Relaxed structures: amorphous SiO2/HfO2 with an oxide layer of 50% Lu and 50% Zr

Each slab has the added oxide between SiO2 below and HfO2 above. Learned potentials melted, quenched and relaxed it. DFT then relaxed only its middle, for up to 12 steps.

A slab (Hf24Lu4O110Si24Zr4), relaxed in r2SCAN:
166
Lattice="10.5 0 0 0 10.5 0 0 0 29" pbc="T T F"
O 1.498 8.148 5.121
O 9.318 9.075 5.223
O 4.139 8.991 5.25
O 3.448 6.298 5.541
O 6.758 9.815 5.49
Si 2.994 7.885 5.724
Si 0.307 8.926 5.912
O 0.81 10.486 6.015
Si 8.231 9.89 6.149
Si 5.265 9.789 6.176
O 5.073 0.924 6.351
O 8.931 0.849 6.54
O 4.364 3.748 6.581
O 0.397 2.699 6.793
Si 3.603 5.219 6.801
Si 0.012 1.104 6.903
Si 4.455 2.186 7.188
O 2.082 4.79 7.232
O 2.825 8.132 7.331
O 10.45 8.149 7.33
O 2.952 1.601 7.386
O 5.263 8.869 7.554
O 8.076 9.159 7.582
Si 1.056 3.74 7.902
O 4.382 6.175 7.909
O 8.307 6.559 8.001
Si 4.171 7.804 8.19
Si 9.045 8.014 8.16
O 0.596 0.721 8.402
O 5.297 2.321 8.587
Si 2.056 1.378 8.72
O 6.665 4.502 8.702
O 10.365 4.466 8.708
O 1.83 2.93 9.111
Si 7.577 5.737 9.238
Si 5.701 3.568 9.565
O 9.183 8.63 9.677
O 4.172 7.567 9.823
O 2.566 0.356 9.882
O 6.521 6.653 10.058
O 4.656 4.688 10.171
Si 10.266 4.978 10.246
O 8.667 5.282 10.337
O 8.465 0.908 10.467
Si 5.01 6.291 10.529
O 6.521 2.81 10.708
O 0.651 6.218 10.68
Si 9.148 9.894 10.708
O 0.178 10.23 11.038
Si 1.758 10.155 11.159
O 0.124 3.737 11.266
Si 7.654 1.96 11.438
O 2.325 8.664 11.56
O 5.673 9.324 11.863
O 8.363 9.372 12.021
O 4.858 6.316 12.154
O 8.423 3.059 12.371
O 2.296 0.464 12.45
O 6.844 1.024 12.514
Lu 1.34 6.687 12.59
Si 9.933 3.627 12.719
Si 6.961 9.846 12.668
Zr 3.909 9.451 12.757
O 4.952 3.782 13.303
Si 4.537 5.316 13.457
O 10.461 2.342 13.623
O 10.247 4.982 13.565
O 2.941 5.651 13.71
O 0.496 8.051 13.866
O 4.239 0.542 14.073
O 6.888 9.546 14.22
Lu 5.831 2.121 14.333
O 3.885 8.379 14.315
Lu 1.999 1.292 14.476
O 7.999 1.358 14.897
O 5.214 5.824 14.931
Si 9.526 1.849 14.964
O 10.469 0.585 15.301
O 7.918 5.417 15.3
Zr 0.477 9.019 15.529
O 2.269 10.068 15.737
Zr 9.899 5.07 15.835
Hf 4.295 9.765 15.849
O 2.644 2.517 15.943
O 9.608 3.112 15.939
Si 6.46 5.242 15.936
Lu 2.997 6.202 15.904
O 6.085 3.625 16.032
Hf 7.546 10.014 16.093
O 5.59 0.973 16.187
O 1.355 4.851 16.29
O 9.087 8.736 16.337
O 6.01 8.883 16.533
O 1.349 7.562 16.56
O 3.849 7.895 16.926
O 6.399 5.921 17.438
Hf 2.313 3.348 17.636
O 9.595 6.053 17.601
O 7.626 0.805 17.68
Hf 6.101 2.312 17.67
O 3.575 4.995 17.655
O 0.448 9.658 17.983
O 3.956 10.024 18.023
O 7.809 3.516 18.203
Zr 2.299 8.501 18.222
O 4.146 2.459 18.259
O 0.175 3.632 18.329
Hf 9.462 8.058 18.383
Hf 5.438 8.167 18.414
O 7.518 8.745 18.475
Si 9.235 3.088 18.871
O 1.967 1.682 19.098
O 0.868 7.336 19.174
O 3.594 7.391 19.305
Hf 7.34 5.451 19.379
Hf 3.916 0.811 19.541
O 5.939 1.424 19.536
O 9.319 1.603 19.47
Hf 0.265 5.517 19.521
Hf 7.452 0.004 19.557
Hf 0.525 0.371 19.594
Hf 4.087 5.483 19.57
O 5.893 6.745 19.754
O 8.932 6.705 19.839
O 2.173 4.621 19.924
O 5.713 4.263 19.992
O 5.622 9.52 20.006
O 9.326 9.558 20.036
O 2.227 9.753 20.029
O 9.12 4.207 20.093
O 0.443 0.25 21.691
O 3.928 0.242 21.685
O 7.448 0.244 21.69
O 0.444 5.499 21.685
O 3.944 5.495 21.688
O 7.426 5.498 21.69
O 0.438 2.976 21.888
O 3.937 2.966 21.872
O 7.433 2.972 21.878
O 0.443 8.222 21.877
O 3.941 8.218 21.88
O 7.444 8.222 21.887
Hf 2.191 4.089 22.169
Hf 5.683 4.091 22.173
Hf 9.185 4.087 22.17
Hf 2.192 9.34 22.171
Hf 5.691 9.333 22.169
Hf 9.194 9.341 22.177
Hf 0.439 1.503 23.274
Hf 3.935 1.502 23.266
Hf 7.435 1.505 23.268
Hf 0.443 6.755 23.268
Hf 3.94 6.752 23.272
Hf 7.439 6.751 23.274
O 2.187 0.211 23.646
O 5.685 0.211 23.633
O 9.193 0.213 23.648
O 2.192 5.462 23.64
O 9.188 5.462 23.637
O 2.192 2.654 23.697
O 5.683 2.652 23.697
O 9.181 2.652 23.696
O 5.685 5.46 23.651
O 2.19 7.904 23.698
O 5.689 7.902 23.699
O 9.195 7.902 23.7

A slab (Hf24Lu4O110Si24Zr4), relaxed in r2SCAN:
166
Lattice="10.5 0 0 0 10.5 0 0 0 29" pbc="T T F"
O 9.98 6.447 5.058
O 8.835 9.25 5.079
O 1.002 4.284 5.404
O 8.344 1.584 5.485
Si 9.176 7.733 5.696
O 3.7 4.014 5.821
O 8.813 4.104 5.799
O 4.013 0.08 5.859
O 2.123 1.965 5.925
Si 10.143 5.045 5.898
O 7.734 7.048 5.888
O 5.351 8.254 5.852
Si 8.335 0.041 6.007
O 6.27 3.27 6.07
Si 2.203 3.553 6.23
Si 7.845 2.907 6.321
O 1.362 9.98 6.283
O 6.756 10.362 6.347
O 5.545 5.747 6.44
Si 2.582 0.539 6.512
Si 5.262 9.753 6.476
Si 5.084 4.227 6.638
Si 6.294 7.138 6.569
O 10.095 8.07 6.993
O 9.394 0.018 7.262
Si 0.196 9.522 7.348
O 10.331 5.324 7.5
O 1.98 3.914 7.818
O 7.871 2.614 7.935
O 2.798 0.661 8.111
O 6.611 7.559 8.117
O 4.989 9.603 8.063
O 4.756 4.007 8.207
Si 0.583 4.335 8.547
O 10.26 2.956 8.72
O 0.914 9.46 8.797
Si 5.352 8.189 8.918
O 4.421 6.799 8.991
Si 8.81 2.393 9.194
Si 4.781 5.204 9.411
Si 2.1 10.434 9.395
O 9.171 0.84 9.614
O 0.701 5.039 10.011
O 6.094 5.146 10.331
O 3.212 9.726 10.273
O 3.575 4.673 10.354
O 5.668 8.798 10.372
O 1.182 0.78 10.504
O 8.041 2.934 10.457
Si 10.131 0.534 10.823
Si 4.441 9.359 11.294
Si 0.779 4.738 11.616
Lu 6.757 3.763 11.735
Si 3.501 4.077 11.85
O 1.947 3.617 11.91
O 3.89 7.977 11.961
O 9.897 3.999 12.07
O 4.865 0.073 12.226
O 9.503 0.122 12.154
O 4.707 3.02 12.223
O 0.972 5.998 12.615
O 3.621 5.352 12.873
Si 3.989 6.905 13.123
O 7.966 2.865 13.427
Si 9.48 3.409 13.527
O 5.463 6.796 13.737
Zr 4.649 1.337 13.892
O 10.399 2.177 14.001
Lu 8.683 0.573 14.178
O 2.852 2.537 14.256
O 3.021 7.45 14.307
O 3.159 0.031 14.383
O 0.146 9.999 14.513
O 6.52 0.28 14.62
O 9.677 4.677 14.559
Zr 1.271 6.382 14.615
Zr 1.473 1.127 14.908
O 7.415 6.147 14.921
O 5.125 2.77 15.26
Si 5.968 6.749 15.271
O 9.869 7.052 15.272
Si 8.869 5.779 15.447
O 8.183 9.19 15.614
O 5.766 8.297 15.793
O 2.102 5.156 15.885
Lu 3.343 9.007 15.926
Zr 3.445 3.506 15.978
Si 6.602 9.763 15.966
O 9.123 0.997 16.245
O 1.462 7.822 16.188
Hf 10.209 9.093 16.196
O 5.139 5.91 16.404
O 4.966 10.477 16.465
O 1.903 2.277 16.606
O 1.64 10.295 16.554
O 8.706 5.281 16.947
O 7.008 10.107 17.646
O 4.11 2.789 17.892
Lu 1.667 6.628 18.029
Hf 8.642 1.012 18.125
O 10.158 7.739 18.1
O 3.57 8.004 18.053
O 10.297 10.188 18.082
Hf 1.446 1.006 18.207
Hf 5.231 0.96 18.175
O 6.941 2.208 18.188
O 10.283 2.282 18.305
Hf 5.009 6.45 18.438
O 6.964 7.236 18.373
O 3.339 0.362 18.589
Hf 8.845 6.27 18.64
O 3.236 5.327 18.686
O 0.256 5.281 18.909
O 5.538 4.806 19.489
Hf 3.656 3.627 19.642
Hf 6.945 8.844 19.694
O 5.341 10.066 19.716
Hf 6.939 3.396 19.803
Hf 10.309 3.577 19.766
O 8.464 4.715 19.807
Hf 10.365 8.985 19.773
Hf 3.348 9.162 19.775
O 8.532 10.072 19.783
O 1.784 2.705 19.962
O 1.487 10.218 19.965
O 1.685 7.684 20.081
O 5.17 2.296 20.236
O 8.66 2.251 20.25
O 5.084 7.583 20.201
O 8.722 7.57 20.29
O 3.419 3.496 21.863
O 6.923 3.501 21.866
O 10.42 3.498 21.86
O 10.425 8.747 21.872
O 3.434 8.75 21.871
O 6.93 8.752 21.876
O 3.425 0.974 22.061
O 6.926 0.977 22.067
O 10.425 0.973 22.054
O 3.425 6.227 22.058
O 6.925 6.228 22.065
O 10.425 6.226 22.059
Hf 1.674 2.092 22.345
Hf 8.677 2.092 22.348
Hf 5.174 2.092 22.352
Hf 1.676 7.343 22.353
Hf 5.177 7.344 22.357
Hf 8.677 7.346 22.358
Hf 3.421 4.757 23.445
Hf 6.924 4.757 23.45
Hf 10.423 4.756 23.443
Hf 3.426 10.008 23.452
Hf 6.927 10.01 23.457
Hf 10.427 10.01 23.45
O 1.672 3.467 23.813
O 5.172 3.467 23.819
O 8.674 3.468 23.817
O 1.679 8.718 23.822
O 5.177 8.72 23.827
O 8.677 8.719 23.83
O 1.673 0.66 23.876
O 5.173 0.66 23.881
O 8.68 0.661 23.878
O 1.674 5.906 23.874
O 5.171 5.906 23.881
O 8.676 5.907 23.878

A slab (Hf24Lu4O110Si24Zr4), relaxed in r2SCAN:
166
Lattice="10.5 0 0 0 10.5 0 0 0 29" pbc="T T F"
O 6.786 10.088 5.11
O 1.712 0.873 5.239
O 9.535 0.22 5.316
O 4.285 0.281 5.304
O 4.627 8.132 5.37
O 4.343 5.45 5.617
O 7.779 2.079 5.67
O 3.583 2.873 5.662
O 2.183 6.984 5.685
Si 5.308 9.598 5.721
Si 8.001 0.454 5.848
Si 3.167 1.306 5.871
O 9.868 6.897 5.995
Si 0.483 0.132 6.05
Si 3.774 6.914 6.081
O 8.024 4.979 6.261
O 0.832 9.074 6.324
Si 4.42 4.039 6.445
Si 0.841 7.464 6.473
Si 7.532 3.424 6.593
O 5.934 3.531 6.652
Si 8.569 6.41 6.884
O 7.524 7.674 7.126
O 5.565 9.463 7.318
O 7.997 10.326 7.378
O 0.487 0.898 7.497
O 3.092 1.121 7.476
O 3.866 6.94 7.726
O 8.294 2.97 7.945
Si 7.041 9.083 7.88
O 3.903 4.361 7.959
O 1.005 6.893 7.997
Si 1.804 0.98 8.442
O 9.058 6.115 8.394
Si 3.947 5.738 8.832
O 5.584 5.93 9.095
Si 10.289 6.953 9.169
O 9.501 8.449 9.19
O 2.094 10.105 9.273
O 1.469 2.112 9.537
Si 7.849 2.784 9.488
O 7.053 9.116 9.537
O 6.764 1.649 9.775
O 7.337 4.215 10.051
O 9.212 2.401 10.317
Si 6.64 5.632 10.261
O 3.328 5.7 10.328
Si 8.318 8.277 10.28
O 7.665 6.836 10.544
O 0.009 6.703 10.722
Si 2.773 9.848 10.71
O 4.338 10.092 10.804
Lu 6.245 0.215 11.11
Si 1.798 1.998 11.097
O 3.309 2.53 11.185
O 2.272 8.477 11.36
O 5.737 5.619 11.613
O 1.979 0.47 11.705
O 8.571 8.973 11.714
Si 9.521 2.729 11.849
Si 4.141 5.679 11.77
O 0.641 2.56 12.075
O 9.158 4.25 12.213
Si 4.107 2.853 12.545
O 5.599 2.254 12.563
O 3.805 4.412 12.688
O 3.782 6.906 12.718
O 8.61 1.811 12.844
Si 2.59 7.96 12.878
Zr 9.851 7.993 13.06
O 6.485 10.408 13.368
O 1.199 7.385 13.461
Si 8.681 4.784 13.639
O 8.876 6.357 13.648
O 3.316 2.204 13.83
O 3.202 9.142 13.798
O 7.104 4.297 13.937
Lu 2.12 0.326 14.031
Zr 7.014 1.678 14.026
O 0.183 9.93 13.979
Lu 6.548 8.649 14.629
O 9.491 3.96 14.8
O 6.018 6.672 14.776
O 8.653 8.624 14.76
Si 6.125 5.116 15.02
O 4.716 4.351 15.199
O 8.195 0.961 15.652
Hf 3.7 2.792 15.766
Zr 9.795 9.959 15.755
O 5.706 1.812 15.929
O 2.881 0.939 15.975
O 1.738 3.635 16.263
Zr 10.243 3.222 16.413
O 6.903 4.771 16.404
O 0.322 1.21 16.454
O 0.858 8.917 16.631
O 6.525 9.35 16.611
Hf 6.978 1.016 17.308
Hf 1.997 1.029 17.747
O 8.588 2.716 17.849
O 10.105 4.819 17.799
O 3.446 2.756 17.929
O 8.759 9.817 17.879
O 3.339 9.814 18.02
Hf 7.256 4.422 18.22
O 2.803 6.483 18.154
Hf 1.873 8.366 18.178
Lu 1.799 4.507 18.348
O 7.952 6.477 18.274
Hf 7.203 8.395 18.262
O 6.211 2.539 18.608
O 0.891 2.484 18.694
O 6.287 10.34 18.95
O 1.053 10.222 19.036
O 5.514 4.918 19.138
O 5.486 7.879 19.169
O 0.284 7.786 19.271
Hf 9.624 6.198 19.544
Hf 4.543 2.967 19.589
Hf 9.748 2.991 19.65
Hf 4.202 6.395 19.62
Hf 4.5 9.793 19.625
Hf 9.73 9.805 19.647
O 3.613 1.142 20.061
O 8.92 1.127 20.121
O 8.325 4.513 20.081
O 3.221 4.551 20.107
O 0.437 4.734 20.082
O 3.147 8.185 20.149
O 8.381 8.247 20.105
O 4.428 2.874 21.766
O 9.679 2.87 21.762
O 4.429 6.372 21.765
O 9.678 6.368 21.763
O 4.428 9.871 21.765
O 9.677 9.868 21.763
O 1.9 2.87 21.961
O 7.15 2.869 21.96
O 1.9 6.371 21.96
O 7.149 6.369 21.958
O 1.9 9.871 21.961
O 7.149 9.87 21.958
Hf 3.012 1.121 22.249
Hf 8.262 1.119 22.245
Hf 3.013 4.622 22.249
Hf 8.263 4.619 22.245
Hf 3.014 8.121 22.248
Hf 8.262 8.12 22.246
Hf 0.425 2.869 23.349
Hf 0.425 6.369 23.348
Hf 5.676 6.369 23.349
Hf 0.426 9.868 23.349
Hf 5.676 9.869 23.35
Hf 5.677 2.869 23.35
O 4.379 1.123 23.723
O 9.628 1.122 23.72
O 4.379 4.626 23.725
O 9.629 4.621 23.721
O 4.379 8.122 23.724
O 9.629 8.12 23.721
O 1.571 1.119 23.773
O 6.821 1.119 23.771
O 1.569 4.62 23.771
O 6.821 4.618 23.771
O 1.571 8.12 23.773
O 6.822 8.119 23.769

A slab (Hf24Lu4O110Si24Zr4), relaxed in r2SCAN:
166
Lattice="10.5 0 0 0 10.5 0 0 0 29" pbc="T T F"
O 10.209 9.089 5.274
O 5.078 9.391 5.339
O 7.659 10.104 5.264
O 9.969 1.146 5.361
O 5.818 1.536 5.378
O 4.571 6.675 5.455
O 2.568 8.235 5.474
O 1.618 2.688 5.624
Si 6.171 0 5.84
O 4.926 4.071 5.825
Si 9.177 10.267 5.794
O 2.42 5.132 5.865
Si 4.148 8.184 5.928
O 7.561 3.459 6.013
Si 1.2 8.951 5.988
O 1.77 10.483 6
Si 0.911 1.338 6.13
Si 6.017 2.934 6.218
Si 4.015 5.354 6.243
Si 1.333 4.062 6.459
O 10.188 4.301 6.465
Si 8.727 3.839 7.103
O 0.701 8.116 7.292
O 9.097 10.41 7.434
O 6.209 0.022 7.47
O 4.386 8.223 7.551
O 0.667 1.459 7.73
O 5.759 2.565 7.789
O 4.184 5.686 7.852
O 1.819 3.884 7.98
O 8.077 5.046 7.964
O 8.884 2.545 8.076
Si 9.695 1.157 8.32
Si 5.887 1.155 8.579
Si 4.749 7.035 8.611
O 6.361 6.863 8.821
Si 0.97 7.788 8.827
O 1.455 6.281 9.038
O 4.512 0.703 9.31
Si 7.323 5.604 9.267
Si 1.667 4.704 9.37
O 2.095 8.754 9.441
O 10.084 8.246 9.58
O 9.714 0.475 9.791
O 6.872 1.665 9.782
O 6.405 4.37 9.831
O 0.238 4.249 9.983
O 4.208 7.426 10.081
O 2.894 4.483 10.393
O 8.509 5.758 10.422
Si 9.566 9.492 10.548
Si 6.995 3.046 10.613
Si 3.032 8.384 10.679
Si 4.34 0.574 10.925
Si 9.484 4.525 10.931
O 7.977 9.265 10.938
O 8.559 3.201 10.951
O 3.416 9.81 11.309
O 5.762 0.207 11.53
O 3.687 1.915 11.521
O 0.001 9.452 11.853
O 6.19 3.203 12.028
Zr 3.846 3.795 12.009
O 2.55 7.61 12.025
Si 6.847 9.649 12.092
O 10.074 4.638 12.436
O 6.034 8.373 12.709
O 5.089 5.492 13.09
O 2.358 4.242 13.238
O 7.58 10.459 13.267
Lu 4.246 7.494 13.375
Lu 1.095 8.683 13.4
Hf 6.357 4.216 13.827
O 4.681 3.02 13.999
Si 9.811 4.159 13.952
O 9.896 7.575 14.058
O 8.326 4.692 14.331
O 3.139 9.251 14.44
O 10.059 2.668 14.5
Lu 8.671 9.384 14.547
O 0.109 10.289 14.534
Si 2.143 5.014 14.626
O 2.67 6.519 14.678
O 0.43 5.066 14.849
O 4.614 0.684 15.729
Si 3.271 10.279 15.651
Hf 10.418 1.196 15.799
Hf 9.885 6.702 15.816
O 2.107 0.956 15.871
Zr 4.473 2.709 15.894
O 6.138 4.01 15.865
O 2.715 4.074 15.866
O 8.123 7.893 15.995
O 8.546 0.348 16.225
O 0.687 8.027 16.355
O 3.108 9.525 17.17
O 8.559 5.829 17.383
O 8.508 2.628 17.546
O 0.761 5.824 17.536
O 5.908 2.341 17.637
O 0.733 2.505 17.609
O 0.407 10.287 17.557
O 3.252 6.022 17.719
O 5.999 6.075 17.738
Hf 2.06 7.637 17.742
O 6.326 9.532 17.722
Hf 7.382 0.88 17.791
O 3.322 2.533 17.765
Zr 7.253 4.261 17.802
Zr 7.28 7.651 17.759
Hf 2.129 4.29 17.972
Hf 2.097 0.854 18.05
O 8.865 8.052 18.938
O 8.819 0.704 19.216
Hf 9.886 2.619 19.198
Lu 9.908 5.997 19.191
Hf 4.664 6.088 19.236
O 3.666 7.94 19.222
Hf 10.105 9.621 19.239
Hf 4.734 2.497 19.308
Hf 4.927 9.516 19.254
O 3.655 0.627 19.36
O 8.729 4.231 19.433
O 3.591 4.292 19.471
O 0.963 7.929 19.473
O 0.868 4.185 19.645
O 6.11 4.201 19.576
O 6.176 0.821 19.695
O 6.158 7.779 19.716
O 0.932 0.841 19.756
O 5.021 2.542 21.344
O 10.27 2.54 21.34
O 5.024 6.041 21.343
O 10.275 6.043 21.343
O 5.024 9.544 21.345
O 10.273 9.545 21.343
O 2.299 2.542 21.542
O 7.549 2.541 21.54
O 2.302 6.04 21.541
O 7.551 6.042 21.538
O 2.301 9.542 21.541
O 7.55 9.542 21.547
Hf 1.188 0.791 21.826
Hf 6.438 0.791 21.83
Hf 1.188 4.292 21.827
Hf 6.437 4.291 21.827
Hf 1.19 7.791 21.827
Hf 6.439 7.791 21.829
Hf 3.773 2.541 22.931
Hf 9.025 2.54 22.928
Hf 3.776 6.04 22.93
Hf 9.024 6.04 22.928
Hf 3.775 9.542 22.93
Hf 9.028 9.54 22.931
O 5.071 0.793 23.302
O 10.323 0.792 23.3
O 5.071 4.29 23.3
O 10.32 4.291 23.298
O 5.072 7.79 23.301
O 10.322 7.793 23.299
O 2.63 0.792 23.353
O 7.882 0.793 23.355
O 2.629 4.292 23.356
O 7.88 4.292 23.351
O 2.631 7.792 23.352
O 7.881 7.789 23.355

A slab (Hf24Lu4O110Si24Zr4), relaxed in r2SCAN:
166
Lattice="10.5 0 0 0 10.5 0 0 0 30" pbc="T T F"
O 7.376 3.233 5.378
O 6.539 0.26 5.786
Si 7.037 1.801 6.163
O 9.09 5.178 6.279
O 6.461 5.6 6.332
Si 7.638 4.477 6.419
O 8.537 1.467 6.691
O 10.352 9.984 6.748
O 4.227 7.091 6.792
O 5.668 2.308 6.903
O 6.605 8.215 6.851
O 0.634 2.072 6.972
O 10.481 7.232 7.007
Si 6.073 9.755 7.003
O 4.453 9.65 7.14
Si 5.798 6.813 7.161
Si 9.944 0.983 7.278
O 2.06 8.692 7.273
O 3.15 3.108 7.369
O 0.946 4.693 7.38
Si 10.15 5.696 7.404
Si 0.469 8.68 7.524
Si 3.575 8.362 7.61
Si 1.544 3.213 7.709
O 7.687 3.846 7.917
Si 4.573 2.698 8.029
O 6.627 10.364 8.419
O 5.784 6.479 8.769
O 9.738 0.863 8.878
O 5.279 3.87 8.944
O 9.519 5.755 8.897
O 4.537 1.378 8.985
O 0.088 8.867 9.106
O 3.736 7.984 9.199
O 1.504 2.949 9.297
Si 6.876 3.673 9.302
Si 5.978 0.838 9.55
O 7.03 2.108 9.795
Si 4.874 7.116 9.95
Si 10.297 10.245 9.94
O 7.57 4.695 10.341
Si 8.887 5.713 10.4
O 1.086 0.536 10.559
O 5.843 8.19 10.626
Si 1.573 2.107 10.696
O 8.511 7.22 10.858
O 6.081 0.234 11.048
O 4.239 6.069 10.962
O 9.256 9.803 11.105
O 3.081 2.027 11.262
O 9.917 5.102 11.482
O 0.687 2.836 11.814
Si 5.845 9.24 11.827
Si 8.704 8.452 11.929
O 5.488 2.959 11.954
Zr 7.157 1.956 12.224
Si 3.941 2.798 12.429
Si 10.126 3.847 12.505
Si 3.894 5.799 12.547
O 7.265 8.974 12.548
O 8.737 3.042 12.582
O 3.321 4.268 12.628
O 4.498 9.335 12.61
O 2.808 6.779 13.165
O 9.548 8.038 13.196
O 5.319 5.876 13.334
O 3.866 1.838 13.73
O 6.815 1.177 13.839
Lu 3.22 10.287 13.888
O 0.128 4.3 13.967
Si 5.624 6.042 14.94
Lu 8.846 7.589 15.109
O 1.782 9.216 15.108
O 7.178 6.355 15.171
Lu 2.283 7.089 15.152
Lu 5.493 1.619 15.425
O 4.652 10.196 15.358
Si 0.453 4.796 15.495
O 4.662 7.274 15.465
O 0.091 6.407 15.564
O 5.103 4.628 15.66
O 2.099 4.871 15.712
O 9.092 9.391 16.282
O 0.202 1.125 16.482
O 3.725 2.162 16.58
O 10.264 3.928 16.634
O 6.998 0.91 16.758
Zr 3.583 4.058 16.917
Hf 4.576 8.881 16.879
Zr 1.015 9.914 16.922
O 6.663 8.785 16.996
Si 7.782 9.979 17.07
O 2.92 7.552 17.177
O 2.98 10.155 17.475
Hf 10.472 2.429 17.946
O 1.99 3.222 18.241
O 4.386 5.205 18.502
O 0.71 8.592 18.492
O 5.043 2.691 18.645
O 8.467 2.651 18.58
O 8.209 10.464 18.594
O 5.108 0.071 18.664
Zr 3.27 1.395 18.697
O 1.206 0.749 18.81
O 8.452 5.532 18.841
O 4.984 7.839 18.769
O 8.495 7.978 18.83
O 1.375 5.795 18.854
Hf 6.765 1.55 19.003
Hf 3.126 6.824 19.027
Hf 6.819 6.932 19.13
Hf 10.138 6.864 19.264
O 10.422 3.129 19.988
Hf 8.564 4.046 20.182
Hf 1.596 4.199 20.239
Hf 1.257 9.692 20.237
Hf 4.914 4.076 20.252
O 2.994 8.367 20.281
Hf 4.879 9.397 20.293
Hf 8.506 9.437 20.345
O 3.203 2.97 20.435
O 6.755 3.068 20.438
O 3.208 0.305 20.589
O 6.46 5.622 20.603
O 6.692 8.315 20.553
O 6.706 0.355 20.704
O 3.234 5.563 20.747
O 10.211 8.214 20.732
O 10.063 0.254 20.772
O 10.163 5.504 20.78
O 1.412 4.406 22.382
O 4.906 4.407 22.381
O 8.409 4.412 22.376
O 1.406 9.658 22.379
O 4.915 9.659 22.377
O 8.405 9.66 22.38
O 1.408 1.682 22.579
O 4.911 1.683 22.573
O 8.409 1.687 22.564
O 1.411 6.932 22.575
O 4.909 6.934 22.571
O 8.408 6.935 22.572
Hf 3.158 0.57 22.862
Hf 6.661 0.567 22.862
Hf 10.156 0.57 22.863
Hf 3.16 5.817 22.867
Hf 6.658 5.819 22.862
Hf 10.158 5.821 22.862
Hf 1.409 3.155 23.966
Hf 4.911 3.152 23.964
Hf 8.409 3.154 23.958
Hf 1.409 8.404 23.962
Hf 4.91 8.404 23.962
Hf 8.408 8.404 23.963
O 3.158 4.445 24.341
O 6.657 4.444 24.332
O 10.157 4.447 24.334
O 3.159 9.697 24.331
O 6.658 9.696 24.338
O 10.154 9.697 24.335
O 3.16 2.005 24.39
O 6.663 2.003 24.387
O 10.154 2.006 24.39
O 3.161 7.256 24.39
O 6.657 7.253 24.389
O 10.159 7.255 24.388
